Relaxed point defects in CaPdO3 (Pnma)

Each is one defect in a periodic cell, named by the atoms that it adds and removes. Nearby atoms may have rearranged, and its site needn't be the most stable one. Unless it was free, the lattice is the bulk crystal's, which may come from another functional.

One O vacancy (Ca16O47Pd16, charge +2), relaxed in r2SCAN:
79
Lattice="0 0 10.6657 -5.606 -7.6466 5.3328 5.606 -7.6466 5.3328" pbc="T T T"
Pd 2.788 -3.827 2.67
Ca -0.367 -1.92 2.779
O 1.107 -3.438 3.69
O -1.732 -3.47 4.346
O -0.169 -5.767 4.743
Pd 0.005 -3.83 5.32
Ca -2.428 -5.776 5.405
Ca 3.17 -5.722 5.426
O 0.185 -1.908 5.872
O -3.898 -7.274 6.329
O 1.713 -7.254 6.339
O 1.718 -4.22 6.353
O 4.45 -7.219 6.927
O -1.066 -4.336 6.915
O -1.1 -7.23 6.982
O -2.604 -9.561 7.446
O 3.033 -9.547 7.523
Ca 0.429 -5.774 7.912
Pd -2.688 -3.845 7.905
Pd -2.806 -7.637 8.002
Pd 2.807 -7.626 8.005
Ca -0.365 -1.867 8.089
Ca -0.387 -9.512 8.162
O -3.02 -5.702 8.538
O 2.641 -5.712 8.568
O 1.087 -11.078 8.99
O -4.523 -8.02 8.998
O 1.096 -7.999 9.008
O 1.09 -3.406 8.995
O -1.726 -3.433 9.616
O -1.689 -11.058 9.656
O -1.716 -8.037 9.66
O 3.91 -8.015 9.656
O -0.216 -13.379 10.108
O -0.212 -5.727 10.101
Ca 2.421 -9.518 10.492
Ca -3.189 -9.556 10.554
Pd -0.008 -3.812 10.644
Pd 0.017 -11.472 10.666
Pd -0.007 -7.636 10.665
Ca 3.166 -5.796 10.769
Ca -2.428 -5.73 10.764
O 0.228 -9.556 11.196
O 0.156 -1.906 11.226
O 1.724 -4.183 11.638
O -3.92 -7.192 11.693
O 1.668 -7.222 11.705
O 1.616 -11.979 11.783
O -1.075 -7.289 12.349
O 4.489 -7.223 12.314
O -1.115 -4.223 12.299
O -1.004 -11.77 12.411
O 2.985 -9.58 12.7
O -2.645 -9.546 12.753
Ca 0.343 -13.503 13.196
Ca 0.362 -5.711 13.189
Pd -2.788 -11.455 13.347
Pd 2.795 -7.676 13.329
Pd -2.808 -7.64 13.322
Pd -2.805 -3.83 13.327
Ca -0.435 -9.489 13.358
O 2.555 -5.766 13.898
O -2.996 -5.733 13.874
O -4.51 -8.028 14.332
O 1.18 -8.257 14.423
O -1.611 -10.93 14.927
O 3.937 -8.089 14.938
O -1.713 -8.049 14.989
O -0.16 -13.333 15.443
Ca -3.214 -9.547 15.896
Pd 0 -15.273 15.997
Ca 2.528 -9.49 16.028
Pd -0.003 -7.68 15.999
Pd 5.602 -7.646 15.982
Pd -0.09 -11.459 16.125
O 0.238 -9.566 16.594
O 1.72 -11.762 16.95
O -1.188 -11.992 17.682
Ca 0.394 -13.417 18.592

One O vacancy (Ca16O47Pd16, charge +1, atomic moments summing to 0.9 μB), loosely relaxed in r2SCAN:
79
Lattice="0 0 10.6657 -5.606 -7.6466 5.3328 5.606 -7.6466 5.3328" pbc="T T T"
Ca -0.371 -1.925 2.785
O 1.108 -3.428 3.672
O -1.726 -3.467 4.346
O -0.17 -5.765 4.735
Pd 0.017 -3.843 5.32
Ca -2.415 -5.746 5.428
Ca 3.174 -5.725 5.421
O 0.193 -1.911 5.88
O -3.893 -7.269 6.324
O 1.712 -7.248 6.342
O 1.725 -4.227 6.343
O 4.453 -7.215 6.928
O -1.062 -4.288 6.912
O -1.1 -7.224 6.98
O -2.596 -9.553 7.433
O 3.03 -9.549 7.512
Ca 0.412 -5.75 7.9
Pd -2.803 -7.633 8.001
Pd 2.807 -7.628 8.008
Pd -2.774 -3.819 7.965
Ca -0.39 -9.523 8.148
Ca -0.383 -1.895 8.087
O -3.034 -5.705 8.559
O 2.629 -5.715 8.572
O 1.084 -11.082 8.992
O -4.52 -8.032 8.994
O 1.099 -8.019 9.011
O 1.088 -3.409 8.999
O -1.702 -11.058 9.649
O -1.715 -8.04 9.663
O 3.907 -8.027 9.66
O -1.738 -3.438 9.652
O -0.216 -13.382 10.098
O -0.21 -5.728 10.097
Ca -3.194 -9.561 10.547
Ca 2.425 -9.541 10.517
Pd -0.001 -0.001 10.645
Pd 0.005 -11.475 10.668
Pd -0.003 -7.638 10.665
Pd -0.012 -3.813 10.652
Ca 3.181 -5.78 10.772
Ca -2.424 -5.727 10.761
O 0.225 -9.558 11.209
O 0.164 -1.906 11.232
O 1.724 -4.192 11.632
O -3.918 -7.192 11.693
O 1.671 -7.216 11.701
O 1.618 -11.966 11.763
O 4.49 -7.219 12.307
O -1.111 -4.229 12.311
O -1.01 -11.779 12.41
O -1.068 -7.289 12.354
O 2.993 -9.568 12.721
O -2.636 -9.546 12.748
Ca 0.36 -13.491 13.187
Ca 0.378 -5.706 13.191
Pd -2.792 -11.457 13.342
Pd 2.793 -7.668 13.328
Pd -2.806 -7.639 13.327
Pd -2.806 -3.83 13.332
Pd 2.788 -3.817 13.325
Ca -0.431 -9.506 13.376
O 2.566 -5.754 13.899
O -3.003 -5.735 13.888
O -4.513 -8.043 14.327
O 1.179 -8.249 14.418
O -1.625 -10.946 14.928
O 3.935 -8.095 14.941
O -1.711 -8.053 14.991
O -0.162 -13.344 15.425
Ca -3.209 -9.553 15.894
Pd 0.004 -15.279 15.995
Ca 2.514 -9.507 16.013
Pd 0.002 -7.674 15.996
Pd -0.057 -11.463 16.08
O 0.238 -9.566 16.592
O 1.73 -11.776 16.95
O -1.183 -11.97 17.677
Ca 0.391 -13.403 18.577

One Ca vacancy (Ca15O48Pd16, charge -2), loosely relaxed in r2SCAN:
79
Lattice="0 0 10.6657 -5.606 -7.6466 5.3328 5.606 -7.6466 5.3328" pbc="T T T"
Pd -2.798 -3.827 2.673
Ca -0.374 -1.85 2.783
O 1.073 -3.442 3.643
O -1.662 -3.325 4.275
O -0.265 -5.738 4.754
Pd -0.008 -3.822 5.319
Ca -2.459 -5.736 5.506
Ca 3.257 -5.737 5.504
O 0.191 -1.907 5.905
O -3.809 -7.431 6.233
O 1.702 -7.228 6.323
O 1.704 -4.243 6.323
O -1.123 -7.253 6.966
O 4.551 -7.23 7.029
O -1.123 -4.221 6.964
O -2.609 -9.576 7.431
O 3.019 -9.563 7.424
Ca 0.349 -5.736 7.865
Pd -2.871 -7.631 7.977
Pd 2.822 -7.64 7.981
Ca -0.41 -9.554 8.114
Ca -0.409 -1.917 8.114
O -2.892 -5.737 8.526
O 2.552 -5.737 8.535
O 1.094 -11.069 9.004
O 1.098 -8.062 9.013
O 1.099 -3.411 9.011
O -4.401 -8.191 9.122
O -1.71 -8.062 9.645
O -1.708 -3.409 9.645
O -1.694 -11.07 9.652
O 3.895 -8.019 9.657
O -0.153 -13.383 10.107
O -0.203 -5.737 10.07
Ca -3.175 -9.593 10.569
Ca 2.406 -9.539 10.556
Pd 0.006 -15.282 10.704
Pd 0.009 -11.485 10.702
Pd -0.015 -7.642 10.665
Ca -2.438 -5.737 10.725
Ca 3.223 -5.737 10.72
Pd -0.012 -3.832 10.663
O 0.181 -9.546 11.246
O 0.182 -1.928 11.246
O 1.798 -11.688 11.566
O -3.911 -7.196 11.701
O 1.695 -7.198 11.678
O 1.697 -4.273 11.678
O -1.124 -7.189 12.298
O 4.498 -7.209 12.304
O -1.122 -4.282 12.297
O -1.053 -11.891 12.359
O -2.586 -9.558 12.756
O 2.997 -9.545 12.764
Ca 0.396 -5.736 13.229
Pd -2.781 -11.482 13.314
Pd 2.737 -11.489 13.311
Pd -2.8 -7.648 13.337
Pd 2.798 -7.633 13.331
Pd 2.8 -3.841 13.332
Ca -0.373 -9.624 13.448
O -2.997 -5.737 13.947
O 2.61 -5.737 13.955
O -4.512 -8.05 14.339
O 1.073 -8.03 14.31
O 1.206 -10.927 14.454
O -1.662 -8.149 14.938
O -1.711 -11.102 14.991
O 3.91 -8.048 14.986
O -0.16 -13.385 15.357
Ca -3.2 -9.581 15.889
Ca 2.431 -9.528 15.903
Pd 0.017 -15.262 15.974
Pd 0.02 -11.509 15.972
Pd -0.012 -7.654 15.986
O 0.19 -9.568 16.57
O 1.697 -11.921 17.034
O -1.109 -11.912 17.634
Ca 0.393 -13.383 18.563

One Ca vacancy (Ca15O48Pd16, charge -1, atomic moments summing to 0.9 μB), loosely relaxed in r2SCAN:
79
Lattice="0 0 10.6657 -5.606 -7.6466 5.3328 5.606 -7.6466 5.3328" pbc="T T T"
Pd -2.8 -3.823 2.671
Ca -0.376 -1.86 2.774
O 1.073 -3.451 3.648
O -1.663 -3.333 4.274
O -0.251 -5.736 4.765
Pd -0.012 -3.82 5.323
Pd -5.597 -7.635 5.372
Ca -2.466 -5.737 5.48
Ca 3.259 -5.738 5.502
O 0.179 -1.897 5.898
O -3.809 -7.433 6.235
O 1.709 -7.239 6.321
O 1.71 -4.235 6.319
O -1.125 -7.246 6.974
O 4.557 -7.233 7.03
O -1.126 -4.229 6.975
O -2.622 -9.557 7.44
O 3.017 -9.562 7.429
Ca 0.382 -5.737 7.854
Pd -2.87 -7.625 7.983
Pd 2.829 -7.639 7.981
Ca -0.399 -9.555 8.123
Ca -0.399 -1.918 8.123
O -3.031 -5.736 8.523
O 2.57 -5.736 8.532
O 1.098 -11.071 9.01
O 1.101 -8.055 9.008
O 1.1 -3.42 9.009
O -4.401 -8.206 9.124
O -1.688 -11.067 9.648
O -1.713 -8.054 9.647
O -1.713 -3.42 9.646
O 3.895 -8.008 9.661
O -0.149 -13.383 10.115
O -0.22 -5.736 10.051
Ca 2.404 -9.538 10.546
Ca -3.168 -9.596 10.578
Pd 0.006 -11.485 10.706
Pd -0.012 -7.638 10.657
Ca 3.214 -5.737 10.715
Pd -0.014 -3.835 10.659
Ca -2.434 -5.737 10.76
O 0.183 -9.542 11.24
O 0.183 -1.931 11.241
O 1.797 -11.687 11.566
O -3.912 -7.204 11.703
O 1.696 -7.2 11.678
O 1.695 -4.275 11.677
O -1.123 -7.192 12.292
O 4.506 -7.222 12.302
O -1.124 -4.282 12.294
O -1.049 -11.889 12.364
O -2.589 -9.557 12.762
O 2.984 -9.562 12.772
Ca 0.39 -5.737 13.225
Pd -2.779 -11.48 13.312
Pd 2.734 -11.494 13.315
Pd -2.796 -7.648 13.338
Pd 2.802 -7.636 13.333
Pd 2.8 -3.835 13.331
Ca -0.376 -9.615 13.439
O -2.993 -5.736 13.934
O 2.624 -5.736 13.939
O -4.506 -8.051 14.342
O 1.074 -8.024 14.312
O 1.204 -10.916 14.458
O -1.662 -8.143 14.942
O -1.712 -11.114 14.992
O 3.918 -8.053 14.983
O -0.115 -13.383 15.362
Ca -3.201 -9.582 15.879
Ca 2.438 -9.526 15.912
Pd 0.021 -15.262 15.968
Pd 0.018 -11.503 15.97
Pd -0.009 -7.651 15.987
O 0.178 -9.575 16.563
O 1.694 -11.916 17.033
O -1.102 -11.901 17.636
Ca 0.395 -13.383 18.574

One Pd vacancy (Ca16O48Pd15, charge -4), loosely relaxed in r2SCAN:
79
Lattice="0 0 10.6657 -5.606 -7.6466 5.3328 5.606 -7.6466 5.3328" pbc="T T T"
Ca -0.342 -1.811 2.507
O 1.077 -3.373 3.66
O -1.614 -3.252 4.221
O -0.298 -5.729 4.762
Pd -0.025 -3.813 5.334
Pd 0.001 -0.001 5.332
Ca -2.575 -5.878 5.41
Ca 3.388 -5.931 5.448
O 0.168 -1.916 6.007
O 1.745 -4.268 6.299
O 1.701 -7.24 6.357
O -3.849 -7.412 6.47
O -1.224 -4.388 6.871
O 4.349 -7.378 7.024
O -1.021 -7.345 7.063
O -2.611 -9.577 7.395
O 2.968 -9.559 7.47
Ca 0.391 -5.708 7.83
Pd -2.753 -7.667 8.036
Pd -2.802 -3.824 7.998
Pd 2.804 -3.824 7.998
Ca -0.386 -9.573 8.097
Pd 2.764 -7.64 8.082
Ca -0.374 -1.687 8.377
O -3.067 -5.742 8.558
O 2.548 -5.724 8.619
O 1.057 -3.435 8.938
O -4.513 -8.089 9.011
O 1.134 -11.015 9.067
O 1.06 -8.135 9.055
O -1.654 -10.995 9.625
O -1.69 -8.131 9.722
O -1.726 -3.453 9.654
O 3.827 -7.956 9.755
O -0.246 -5.801 9.978
O -0.004 -13.303 10.369
Ca -3.233 -9.585 10.543
Ca 2.409 -9.548 10.58
Pd -0.004 -3.881 10.621
Pd 0.006 -11.415 10.709
Pd 0.001 -7.648 10.665
Ca -2.407 -5.748 10.75
Ca 3.235 -5.711 10.787
O 0.007 -1.993 10.961
O 0.247 -9.495 11.351
O -3.825 -7.339 11.575
O 1.692 -7.165 11.607
O 1.728 -11.842 11.676
O 1.656 -4.302 11.705
O -1.058 -7.161 12.275
O 4.515 -7.206 12.319
O -1.132 -4.281 12.262
O -1.055 -11.86 12.392
O -2.546 -9.571 12.711
O 3.068 -9.553 12.772
Ca 0.375 -13.609 12.952
Pd -2.762 -7.656 13.248
Ca 0.387 -5.723 13.233
Pd 2.754 -7.628 13.293
Pd -2.802 -3.825 13.331
Pd 2.804 -3.824 13.331
Ca -0.389 -9.588 13.5
O -2.966 -5.737 13.859
O 2.613 -5.718 13.935
O 1.023 -7.951 14.267
O -4.347 -7.918 14.305
O 1.226 -10.907 14.459
O 3.85 -7.883 14.859
O -1.744 -11.028 15.031
O -1.699 -8.056 14.973
O -0.166 -13.38 15.322
Ca -3.386 -9.365 15.882
Ca 2.576 -9.417 15.919
Pd 0.026 -11.482 15.996
Pd 0.001 -7.648 15.998
O 0.3 -9.566 16.569
O 1.615 -12.043 17.109
O -1.075 -11.923 17.67
Ca 0.344 -13.485 18.823

One interstitial Ca atom (Ca17O48Pd16, charge +2), loosely relaxed in r2SCAN:
81
Lattice="0 0 10.6657 -5.606 -7.6466 5.3328 5.606 -7.6466 5.3328" pbc="T T T"
Ca -0.304 -1.868 2.715
O 1.161 -3.306 3.722
O -1.594 -3.304 4.22
O -0.124 -5.746 4.706
Ca -2.28 -5.746 5.316
Ca 3.211 -5.748 5.346
Pd 0.029 -3.825 5.297
Pd 0.029 -0.074 5.404
O 0.25 -1.972 5.898
O -3.742 -7.424 6.129
O 1.702 -7.222 6.329
O 1.697 -4.281 6.335
O -1.104 -7.249 6.926
O 4.52 -7.214 6.938
O -1.107 -4.25 6.923
O -2.645 -9.564 7.411
O 3.076 -9.548 7.436
Pd -2.794 -7.669 7.947
Ca 0.335 -5.747 7.865
Pd -2.791 -3.825 7.946
Pd -2.814 -11.435 8.016
Pd 2.741 -7.668 7.971
Pd 2.742 -3.829 7.973
Ca -0.413 -9.549 8.071
Ca -0.412 -1.945 8.077
O -2.997 -5.746 8.446
O 2.502 -5.749 8.607
O -4.625 -7.768 8.91
O 1.132 -10.987 8.961
O 1.079 -8.085 8.977
O 1.079 -3.414 8.978
O -1.72 -8.075 9.593
O -1.719 -3.421 9.595
O -1.742 -11.121 9.689
O 3.844 -7.756 9.729
O -0.096 -13.395 10.059
O -0.242 -5.748 10.072
Ca 2.453 -9.509 10.509
Pd 0.031 -11.435 10.566
Ca -3.132 -9.56 10.593
Pd -0.029 -7.653 10.625
Pd -0.028 -3.842 10.627
Pd 0.031 -0.062 10.566
Ca -2.473 -5.747 10.701
Ca 3.084 -5.747 11.088
O 0.188 -9.554 11.168
O 0.191 -1.942 11.171
O 1.865 -11.715 11.461
O -3.832 -7.363 11.638
O 1.622 -7.285 11.723
O 1.618 -4.215 11.729
O -1.089 -11.932 12.271
O -1.13 -7.231 12.257
O -1.127 -4.265 12.26
Ca 0.824 -13.392 12.404
O 4.565 -7.427 12.44
O 2.966 -9.577 12.743
O -2.529 -9.596 12.772
Ca 0.357 -5.752 13.175
Pd -2.775 -7.686 13.314
Pd 2.794 -7.706 13.348
Pd -2.772 -3.809 13.313
Ca -0.304 -9.625 13.38
O -2.993 -5.748 13.842
O 2.593 -5.748 13.816
Ca -0.922 -13.399 14.099
O 0.984 -11.367 14.242
O -4.465 -8.168 14.304
O 1.156 -8.181 14.381
O -1.593 -8.191 14.884
O 3.867 -8.027 15.018
O -1.761 -11.388 15.061
Ca -3.151 -9.632 15.842
Ca 2.47 -9.581 15.922
Pd 0.028 -7.668 15.962
O -0.207 -13.394 16.109
Pd 0.029 -11.421 16.067
O 0.247 -9.523 16.558
O 1.775 -11.78 16.971
O -1.043 -11.708 17.77
Ca 0.396 -13.387 18.476

One interstitial Pd atom (Ca16O48Pd17, charge +4), loosely relaxed in r2SCAN:
81
Lattice="0 0 10.6657 -5.606 -7.6466 5.3328 5.606 -7.6466 5.3328" pbc="T T T"
Ca -0.326 -1.889 2.687
O 1.277 -3.311 3.733
O -1.388 -3.494 4.157
O -0.151 -5.819 4.692
Pd 0.323 -4.025 5.247
Ca -2.457 -5.805 5.375
Ca 3.304 -5.784 5.397
Pd 0.021 -0.044 5.432
Pd -1.771 -2.588 5.843
O 0.133 -2.019 5.962
O 1.745 -7.243 6.293
O 1.777 -4.467 6.435
O -4.003 -7.057 6.465
O -1.21 -4.203 6.84
O -1.171 -7.144 6.91
O 4.524 -7.337 7.061
O 2.987 -9.556 7.425
O -2.678 -9.534 7.415
Pd 2.75 -7.659 7.95
Ca 0.389 -5.723 7.93
Ca -0.485 -9.533 7.999
Pd -2.842 -7.613 7.998
Pd -2.806 -3.876 8.091
Ca -0.261 -1.823 8.356
O 2.695 -5.781 8.578
O -3.085 -5.748 8.626
O 0.895 -7.84 8.823
O 1.034 -11.014 8.929
O 1.09 -3.529 8.987
O -4.505 -8.083 9.081
O -1.714 -8.078 9.565
O -1.757 -11.188 9.719
O -1.727 -3.435 9.714
O 3.913 -8.374 9.838
O -0.07 -13.346 10.117
O -0.275 -5.682 10.1
Ca 1.828 -9.235 10.181
Pd 0.005 -11.424 10.627
Ca -3.078 -9.492 10.609
Pd -0.138 -7.559 10.636
Pd 0.033 -15.246 10.708
Pd -0.011 -3.82 10.681
Ca -2.464 -5.69 10.819
Ca 3.157 -5.721 10.81
O -0.125 -9.499 11.183
O 0.244 -1.89 11.163
O 1.975 -11.43 11.487
O 1.681 -7.314 11.621
O -3.862 -7.29 11.669
O 1.668 -4.25 11.712
O -1.02 -11.855 12.328
O -1.143 -7.213 12.306
O -1.092 -4.192 12.343
O 4.586 -7.306 12.428
O -2.659 -9.576 12.834
O 3.163 -9.567 12.926
Ca 0.385 -5.778 13.134
Pd -2.751 -11.51 13.345
Pd -2.791 -7.63 13.348
Pd 2.825 -7.617 13.329
Ca 0.273 -13.421 13.356
Ca -0.394 -9.578 13.43
O -2.989 -5.707 13.858
O 2.578 -5.729 13.882
O 1.087 -11.12 14.334
O 1.135 -8.11 14.333
O -4.392 -8.023 14.467
O -1.718 -11.167 15.024
O -1.69 -8.038 14.989
O 3.915 -7.984 15.014
O -0.225 -13.453 15.548
Ca -3.145 -9.606 15.868
Ca 2.422 -9.525 15.882
Pd 0.003 -11.491 16.012
Pd 0.023 -7.671 15.975
O 0.169 -9.575 16.521
O 1.694 -11.863 17.033
O -1.103 -11.862 17.643
Ca 0.389 -13.344 18.567
Pd 2.782 -11.443 18.639
Pd -2.782 -11.473 18.652

One interstitial Pd atom (Ca16O48Pd17, charge +2), loosely relaxed in r2SCAN:
81
Lattice="0 0 10.6657 -5.606 -7.6466 5.3328 5.606 -7.6466 5.3328" pbc="T T T"
Ca -0.375 -1.93 2.727
O 1.16 -3.408 3.71
O -1.543 -3.464 4.227
O -0.169 -5.816 4.712
Pd 0.155 -3.993 5.333
Ca -2.418 -5.849 5.426
Ca 3.262 -5.721 5.393
O -0.076 -1.982 5.926
O 1.72 -7.191 6.257
O 1.862 -4.165 6.297
O -3.983 -7.124 6.445
O -1.136 -7.263 6.964
O 4.52 -7.232 6.977
O -1.113 -4.484 6.999
O -2.686 -9.571 7.41
O 2.961 -9.546 7.426
Pd 2.801 -7.596 7.906
Ca 0.432 -5.759 7.917
Ca -0.497 -9.549 8.024
Pd -2.843 -7.669 8.02
Pd -2.775 -3.96 8.158
Ca -0.287 -1.854 8.284
O 2.687 -5.726 8.547
O -3.091 -5.822 8.674
O 0.908 -7.813 8.806
O 1.039 -11.039 8.944
O 1.095 -3.499 9.003
O -4.52 -8.124 9.06
O -1.738 -8.135 9.627
O 3.908 -8.076 9.586
O -1.712 -11.106 9.686
O -1.755 -3.492 9.791
Ca 1.985 -9.204 9.993
O -0.117 -13.352 10.118
O -0.279 -5.713 10.096
Ca -3.212 -9.576 10.598
Pd -0.106 -7.598 10.639
Pd 0.023 -15.259 10.683
Pd 0.031 -11.433 10.654
Pd 5.575 -7.662 10.681
Pd -0.015 -3.844 10.692
Ca 3.186 -5.725 10.78
Ca -2.461 -5.746 10.855
O 0.119 -9.515 11.2
O 0.211 -1.904 11.191
Pd 3.588 -10.322 11.298
O 1.921 -11.597 11.592
O 1.701 -7.308 11.592
O -3.901 -7.335 11.672
O 1.678 -4.272 11.702
O -1.124 -7.23 12.317
O 4.509 -7.249 12.334
O -1.015 -11.815 12.352
O -1.091 -4.21 12.365
O -2.625 -9.555 12.803
O 3.1 -9.617 13.046
Ca 0.392 -5.766 13.173
Ca 0.311 -13.402 13.301
Pd -2.762 -11.477 13.348
Pd -2.797 -7.647 13.343
Pd 2.802 -7.629 13.31
Pd 2.801 -3.838 13.326
Ca -0.372 -9.594 13.424
O -3.01 -5.726 13.895
O 2.589 -5.741 13.88
O 1.103 -8.078 14.316
O 1.113 -11.098 14.388
O -4.437 -8.035 14.413
O -1.69 -11.096 15.013
O -1.715 -8.056 15.001
O 3.924 -7.997 14.981
O -0.2 -13.404 15.48
Ca -3.177 -9.601 15.872
Ca 2.427 -9.497 15.867
Pd 0.011 -11.481 16.024
Pd 0.011 -7.677 15.974
O 0.213 -9.578 16.553
O 1.653 -11.954 17.075
O -1.11 -11.875 17.652
Ca 0.365 -13.388 18.567
Pd 2.769 -11.472 18.653

One interstitial Pd atom (Ca16O48Pd17, charge +3, atomic moments summing to 0.9 μB), loosely relaxed in r2SCAN:
81
Lattice="0 0 10.6657 -5.606 -7.6466 5.3328 5.606 -7.6466 5.3328" pbc="T T T"
Ca -0.379 -1.918 2.717
O 1.176 -3.388 3.701
O -1.536 -3.495 4.232
O -0.165 -5.819 4.695
Pd 0.204 -4.001 5.285
Pd -5.582 -7.612 5.359
Ca -2.44 -5.855 5.395
Ca 3.277 -5.735 5.393
O -0.059 -2 5.923
O 1.713 -7.171 6.278
O 1.876 -4.181 6.281
O -3.99 -7.112 6.458
O -1.161 -4.392 6.931
O -1.153 -7.214 6.952
O 4.512 -7.25 6.988
O -2.687 -9.564 7.415
O 2.955 -9.545 7.435
Pd 2.787 -7.599 7.912
Ca 0.411 -5.735 7.917
Ca -0.498 -9.546 8.024
Pd -2.844 -7.659 8.022
Pd -2.804 -3.954 8.187
Ca -0.27 -1.832 8.302
O 2.67 -5.729 8.546
O -3.105 -5.817 8.689
O 0.908 -7.817 8.806
O 1.039 -11.038 8.94
O 1.083 -3.514 8.991
O -4.515 -8.13 9.068
O -1.729 -8.127 9.618
O 3.907 -8.106 9.608
O -1.702 -11.101 9.676
O -1.763 -3.489 9.804
Ca 1.972 -9.213 9.996
O -0.102 -13.352 10.122
O -0.28 -5.712 10.1
Pd 0.03 -11.431 10.647
Ca -3.188 -9.562 10.603
Pd -0.106 -7.596 10.638
Pd 5.574 -7.671 10.689
Pd -0.015 -3.843 10.695
Ca 3.177 -5.735 10.777
Ca -2.46 -5.75 10.869
O 0.108 -9.515 11.193
O 0.214 -1.905 11.186
Pd 3.622 -10.339 11.305
O 1.925 -11.576 11.596
O 1.707 -7.329 11.591
O -3.901 -7.348 11.671
O 1.681 -4.271 11.699
O -1.016 -11.817 12.348
O -1.12 -7.246 12.315
O 4.523 -7.279 12.352
O -1.087 -4.206 12.369
O -2.63 -9.559 12.811
O 3.115 -9.625 13.051
Ca 0.395 -5.782 13.154
Ca 0.292 -13.414 13.311
Pd -2.763 -11.479 13.346
Pd -2.795 -7.649 13.341
Pd 2.806 -7.633 13.315
Pd 2.81 -3.841 13.323
Ca -0.377 -9.584 13.418
O -3.01 -5.726 13.872
O 2.593 -5.745 13.875
O 1.11 -8.084 14.325
O 1.107 -11.098 14.387
O -4.419 -8.031 14.434
O -1.693 -11.102 15.004
O -1.709 -8.048 15.004
O 3.924 -7.991 14.988
O -0.205 -13.414 15.496
Ca -3.171 -9.603 15.874
Ca 2.428 -9.489 15.882
Pd 0.005 -11.483 16.024
Pd 0.014 -7.673 15.979
O 0.202 -9.574 16.55
O 1.647 -11.952 17.075
O -1.115 -11.878 17.646
Ca 0.363 -13.391 18.57
Pd 2.767 -11.472 18.646

O in place of one Pd atom (Ca16O49Pd15, charge -2), loosely relaxed in r2SCAN:
80
Lattice="0 0 10.6657 -5.606 -7.6466 5.3328 5.606 -7.6466 5.3328" pbc="T T T"
Ca -0.289 -1.865 2.481
Pd -2.774 -3.805 2.673
Pd 2.8 -3.828 2.67
O 1.09 -3.377 3.673
O -1.611 -3.268 4.235
O -0.251 -5.74 4.747
Pd -0.021 -3.826 5.336
Ca -2.492 -5.887 5.403
Pd -0.019 -0.047 5.358
Ca 3.238 -5.909 5.462
O 0.156 -1.941 6.023
O 1.724 -4.286 6.309
O -3.773 -7.461 6.442
O 1.676 -7.257 6.385
O -1.225 -4.399 6.856
O 4.404 -7.376 7.148
O -1.034 -7.34 7.057
O -2.635 -9.584 7.401
O 3.004 -9.549 7.466
Ca 0.368 -5.708 7.848
Pd -2.796 -3.853 7.976
Pd 2.8 -3.847 7.984
Ca -0.394 -9.593 8.073
Pd -2.75 -7.668 8.051
Pd 2.753 -7.649 8.08
Ca -0.386 -1.66 8.413
O -3.018 -5.763 8.576
O 2.545 -5.734 8.613
O 1.066 -3.432 8.929
O 1.136 -11.022 9.041
O -4.526 -8.092 9.025
O 1.084 -8.173 9.054
O -1.685 -11.014 9.639
O -1.719 -3.496 9.627
O -1.68 -8.161 9.699
O 3.803 -7.939 9.782
O -0.103 -13.258 10.02
O -0.205 -5.838 10.015
Ca -3.24 -9.592 10.55
Ca 2.442 -9.562 10.598
Pd 0.008 -3.889 10.612
Pd 0.011 -11.405 10.685
Pd 0.018 -7.686 10.66
Ca -2.38 -5.749 10.763
Ca 3.202 -5.731 10.799
O 0.083 -14.217 10.946
O -0.001 -1.99 10.903
O 0.253 -9.565 11.361
O -3.868 -7.287 11.625
O 1.686 -7.204 11.621
O 1.675 -11.953 11.681
O 1.676 -4.26 11.693
O -1.07 -7.186 12.237
O -1.109 -11.972 12.294
O -1.099 -4.24 12.279
O 4.496 -7.265 12.356
O -2.549 -9.589 12.716
O 3.05 -9.581 12.794
Ca 0.377 -13.52 13.216
Ca 0.386 -5.74 13.207
Pd -2.744 -7.67 13.255
Pd 2.724 -7.658 13.328
Ca -0.399 -9.598 13.517
O -2.945 -5.731 13.855
O 2.593 -5.731 13.932
O 1 -7.974 14.275
O -4.323 -7.896 14.309
O 1.154 -11.019 14.382
O 3.769 -7.91 14.923
O -1.736 -11.052 15.013
O -1.693 -8.071 14.975
O -0.18 -13.399 15.436
Ca 2.535 -9.533 15.914
Ca -3.356 -9.448 15.854
Pd 0.011 -11.477 15.998
Pd -0.002 -7.659 15.996
O 0.274 -9.57 16.544
O 1.703 -11.922 17.029
O -1.074 -11.901 17.676
Ca 0.467 -13.47 18.454
